Relaxed structures: FrKI2

Films of FrKI2 were cut with (10-10) or (11-20) faces. Each has the bulk's composition, and bare surfaces. Indices refer to the conventional cell of the ordered crystal (R-3m). The in-plane lattice was held at the bulk's, and all atoms relaxed.

FrKI2 (R-3m), relaxed in PBEsol:
{"group": "R-3m", "cell": {"a": 5.197, "c": 25.854}, "sites": [["Fr", "3a", 0, 0, 0], ["I", "6c", 0, 0, 0.2402], ["K", "3b", 0, 0, 0.5]]}

The (10-10) surface of FrKI2 (R-3m), 12.0 Å film, relaxed in HSE06:
32
Lattice="26.3962 0 0 0 5.3126 0 0 0 23.5057" pbc="T T F"
I 14.59 2.656 6.292
K 22.774 2.656 6.511
Fr 7.982 2.656 6.916
I 4.001 2.656 7.059
Fr 16.889 0 7.295
I 24.531 0 7.5
I 10.24 0 8.263
I 20.094 2.656 8.469
K 4.722 0 9.152
Fr 0.688 2.656 9.209
K 12.736 2.656 9.201
K 22.036 0 10.233
I 14.781 0 10.621
I 6.557 2.656 10.603
Fr 17.328 2.656 11.587
I 2.352 0 11.701
I 24.045 2.656 11.805
Fr 9.068 0 11.919
I 19.839 0 12.903
I 11.616 2.656 12.885
K 4.36 2.656 13.273
K 13.661 0 14.305
Fr 25.708 0 14.296
K 21.675 2.656 14.354
I 6.302 0 15.037
I 16.156 2.656 15.243
I 1.865 2.656 16.006
Fr 9.508 2.656 16.211
I 22.396 0 16.447
Fr 18.414 0 16.59
K 3.622 0 16.995
I 11.806 0 17.214

The (10-10) surface of FrKI2 (R-3m), 12.0 Å film, relaxed in PBEsol:
32
Lattice="25.8521 0 0 0 5.1977 0 0 0 23.5057" pbc="T T F"
I 14.318 2.599 6.413
K 22.284 2.599 6.628
Fr 7.78 2.599 7
I 3.905 2.599 7.151
Fr 16.573 0 7.472
I 24.038 0 7.642
I 10.016 0 8.337
I 19.663 2.599 8.602
K 4.641 0 9.224
K 12.436 2.599 9.24
Fr 0.678 2.599 9.272
K 21.577 0 10.28
I 6.472 2.599 10.611
I 14.408 0 10.651
Fr 16.93 2.599 11.573
I 2.298 0 11.726
I 23.554 2.599 11.78
Fr 8.922 0 11.933
I 19.38 0 12.895
I 11.444 2.599 12.855
K 4.275 2.599 13.226
Fr 25.174 0 14.233
K 13.416 0 14.265
K 21.211 2.599 14.282
I 6.189 0 14.903
I 15.836 2.599 15.169
I 1.814 2.599 15.864
Fr 9.28 2.599 16.034
I 21.947 0 16.355
Fr 18.072 0 16.506
K 3.568 0 16.878
I 11.534 0 17.093

The (10-10) surface of FrKI2 (R-3m), 12.0 Å film, relaxed in r2SCAN:
32
Lattice="26.4341 0 0 0 5.2669 0 0 0 23.5057" pbc="T T F"
I 14.632 2.633 6.362
K 22.794 2.633 6.504
Fr 7.994 2.633 6.935
I 4.002 2.633 7.079
Fr 16.965 0 7.394
I 24.55 0 7.559
I 10.285 0 8.323
I 20.146 2.633 8.517
K 4.748 0 9.187
Fr 0.687 2.633 9.223
K 12.726 2.633 9.238
K 22.076 0 10.238
I 14.742 0 10.64
I 6.586 2.633 10.622
Fr 17.33 2.633 11.531
I 2.375 0 11.725
I 24.059 2.633 11.78
Fr 9.104 0 11.974
I 19.848 0 12.884
I 11.692 2.633 12.865
K 4.358 2.633 13.268
K 13.708 0 14.268
Fr 25.747 0 14.282
K 21.686 2.633 14.319
I 6.288 0 14.989
I 16.149 2.633 15.183
I 1.884 2.633 15.946
Fr 9.469 2.633 16.111
I 22.432 0 16.427
Fr 18.44 0 16.571
K 3.64 0 17.002
I 11.803 0 17.144

The (11-20) surface of FrKI2 (R-3m), 13.0 Å film, relaxed in HSE06:
20
Lattice="9.318 -0.0014 0 -3.0276 8.6893 0 0 0 23.398" pbc="T T F"
Fr -1.514 4.345 6.285
I 1.852 2.156 6.423
I 4.438 6.532 6.423
K 4.659 -0.001 6.766
K 3.145 4.344 8.941
Fr 0 0 9.009
I 6.056 2.182 9.012
I 0.234 6.506 9.012
K 4.659 -0.001 11.699
I 1.862 2.252 11.699
Fr -1.514 4.345 11.699
I 4.429 6.436 11.699
Fr 0 0 14.389
I 6.056 2.182 14.386
I 0.234 6.506 14.386
K 3.145 4.344 14.457
K 4.659 -0.001 16.632
I 1.852 2.156 16.975
I 4.438 6.532 16.975
Fr -1.514 4.345 17.113

The (11-20) surface of FrKI2 (R-3m), 13.0 Å film, relaxed in PBEsol:
20
Lattice="9.1249 0.0016 0 -2.9622 8.5015 0 0 0 23.398" pbc="T T F"
Fr -1.481 4.251 6.432
I 1.807 2.131 6.531
I 4.356 6.372 6.531
K 4.562 0.001 6.819
K 3.081 4.252 9.008
Fr 0 0 9.07
I 5.92 2.125 9.078
I 0.242 6.379 9.078
K 4.562 0.001 11.699
I 1.822 2.213 11.699
Fr -1.481 4.251 11.699
I 4.34 6.29 11.699
Fr 0 0 14.328
I 5.92 2.125 14.32
I 0.242 6.379 14.32
K 3.081 4.252 14.39
K 4.562 0.001 16.579
I 1.807 2.131 16.867
I 4.356 6.372 16.867
Fr -1.481 4.251 16.966

The (11-20) surface of FrKI2 (R-3m), 13.0 Å film, relaxed in r2SCAN:
20
Lattice="9.3213 0.0277 0 -3.0016 8.6145 0 0 0 23.398" pbc="T T F"
Fr -1.501 4.307 6.315
I 1.868 2.157 6.46
I 4.452 6.485 6.46
K 4.661 0.014 6.765
Fr 0 0 9.044
I 6.041 2.172 9.038
K 3.16 4.321 8.972
I 0.279 6.47 9.038
K 4.661 0.014 11.699
I 1.887 2.254 11.699
Fr -1.501 4.307 11.699
I 4.433 6.388 11.699
Fr 0 0 14.354
I 6.041 2.172 14.36
K 3.16 4.321 14.426
I 0.279 6.47 14.36
K 4.661 0.014 16.633
I 1.868 2.157 16.938
I 4.452 6.485 16.938
Fr -1.501 4.307 17.083
